Relaxed crystal structures

Tl2MoO4 (P-3m1), relaxed in r2SCAN:
{"group": "P-3m1", "cell": {"a": 6.191, "c": 8.335}, "sites": [["Tl", "1a", 0, 0, 0], ["Tl", "1b", 0, 0, 0.5], ["Tl", "2d", "1/3", "2/3", 0.8179], ["Mo", "2d", "1/3", "2/3", 0.3168], ["O", "2d", "1/3", "2/3", 0.5298], ["O", "6i", 0.1786, 0.8214, 0.2434]]}

Sr3MoO6 (P21/c), relaxed in r2SCAN:
{"group": "P2_1/n", "cell": {"a": 5.809, "b": 6.068, "c": 8.336, "beta": 89.94}, "sites": [["Mo", "2a", 0, 0, 0], ["Sr", "2d", 0, 0, 0.5], ["Sr", "4e", 0.5145, 0.9468, 0.2455], ["O", "4e", 0.1025, 0.0463, 0.2172], ["O", "4e", 0.7305, 0.1728, 0.0451], ["O", "4e", 0.1658, 0.2631, 0.9355]]}

Ba3MoO6 (P21/c), relaxed in r2SCAN:
{"group": "P2_1/n", "cell": {"a": 6.142, "b": 6.286, "c": 8.748, "beta": 89.19}, "sites": [["Mo", "2a", 0, 0, 0], ["Ba", "2d", 0, 0, 0.5], ["Ba", "4e", 0.5114, 0.9602, 0.2481], ["O", "4e", 0.0905, 0.0381, 0.2088], ["O", "4e", 0.7488, 0.1754, 0.0418], ["O", "4e", 0.1684, 0.2491, 0.9416]]}

Ra3MoO6 (C2/m), relaxed in r2SCAN:
{"group": "C2/m", "cell": {"a": 10.728, "b": 6.205, "c": 6.476, "beta": 123.4}, "sites": [["Ra", "2a", 0, 0, 0], ["Ra", "4i", 0.2423, 0, 0.7281], ["Mo", "2d", 0, 0.5, 0.5], ["O", "4i", 0.2984, 0, 0.2102], ["O", "8j", 0.0552, 0.2801, 0.3525]]}

Ra2BaMoO6 (C2/m), relaxed in r2SCAN:
{"group": "C2/m", "cell": {"a": 10.713, "b": 6.184, "c": 6.384, "beta": 124.36}, "sites": [["Ra", "4i", 0.2449, 0, 0.7353], ["Ba", "2a", 0, 0, 0], ["Mo", "2d", 0, 0.5, 0.5], ["O", "4i", 0.2914, 0, 0.2139], ["O", "8j", 0.0462, 0.2795, 0.3388]]}

Ra3MoO6 (P-1), relaxed in r2SCAN:
{"group": "P-1", "cell": {"a": 6.31, "b": 6.314, "c": 10.643, "alpha": 75.01, "beta": 88.99, "gamma": 60.38}, "sites": [["Ra", "2i", 0.0852, 0.8153, 0.3501], ["Ra", "2i", 0.284, 0.4783, 0.7094], ["Ra", "2i", 0.3524, 0.2802, 0.0969], ["Mo", "1a", 0, 0, 0], ["Mo", "1f", 0.5, 0, 0.5], ["O", "2i", 0.0686, 0.2487, 0.8891], ["O", "2i", 0.1419, 0.7791, 0.8875], ["O", "2i", 0.1538, 0.1668, 0.4247], ["O", "2i", 0.3208, 0.8322, 0.1035], ["O", "2i", 0.3939, 0.0378, 0.6685], ["O", "2i", 0.4785, 0.321, 0.4587]]}

Ra3MoO6 (R-3), relaxed in r2SCAN:
{"group": "R-3", "cell": {"a": 6.471, "c": 14.907}, "sites": [["Mo", "3a", 0, 0, 0], ["Ra", "3b", 0, 0, 0.5], ["Ra", "6c", 0, 0, 0.2423], ["O", "18f", 0.0544, 0.2659, 0.0754]]}

Sr3MoO6 (R-3), relaxed in r2SCAN:
{"group": "R-3", "cell": {"a": 6.044, "c": 14.097}, "sites": [["Sr", "3a", 0, 0, 0], ["Sr", "6c", 0, 0, 0.2635], ["Mo", "3b", 0, 0, 0.5], ["O", "18f", 0.0464, 0.2792, 0.5795]]}

Sr3MoO6 (P-1), relaxed in r2SCAN:
{"group": "P-1", "cell": {"a": 5.883, "b": 6.012, "c": 10.133, "alpha": 73.31, "beta": 88.92, "gamma": 59.97}, "sites": [["Sr", "2i", 0.0893, 0.8048, 0.3582], ["Sr", "2i", 0.2662, 0.4867, 0.7329], ["Sr", "2i", 0.3768, 0.2588, 0.1095], ["Mo", "1a", 0, 0, 0], ["Mo", "1f", 0.5, 0, 0.5], ["O", "2i", 0.0094, 0.3016, 0.8741], ["O", "2i", 0.1637, 0.7845, 0.8773], ["O", "2i", 0.1321, 0.1608, 0.4234], ["O", "2i", 0.3475, 0.8631, 0.0927], ["O", "2i", 0.3823, 0.0986, 0.6634], ["O", "2i", 0.4817, 0.3383, 0.4141]]}

Sr3MoO6 (P-31c), relaxed in r2SCAN:
{"group": "P-31c", "cell": {"a": 6.005, "c": 10.457}, "sites": [["Mo", "2c", "1/3", "2/3", 0.25], ["Sr", "2a", 0, 0, 0.25], ["Sr", "4f", "1/3", "2/3", 0.5563], ["O", "12i", 0.5973, 0.6759, 0.359]]}
